Relaxed surfaces of CoGaZn (P4/nmm)

Miller indices refer to the conventional cell with roughly a = 3.0 Å, c = 8.8 Å. A slab's termination, or an adsorbate's site, needn't be the most stable one. Unless it was free, the lattice is the bulk crystal's, which may come from another functional.

A (001) slab (4 Co, 4 Ga and 4 Zn atoms, net moment 0.2 μB), relaxed in r2SCAN:
12
Lattice="3.0051 0 0 0 3.0051 0 0 0 29.2008" pbc="T T F"
Ga 2.254 2.254 7.11
Co 0.751 0.751 8.198
Zn 2.254 2.254 9.69
Zn 0.751 0.751 11.163
Co 2.254 2.254 12.588
Ga 0.751 0.751 13.775
Ga 2.254 2.254 15.426
Co 0.751 0.751 16.613
Zn 2.254 2.254 18.037
Zn 0.751 0.751 19.511
Co 2.254 2.254 21.003
Ga 0.751 0.751 22.091
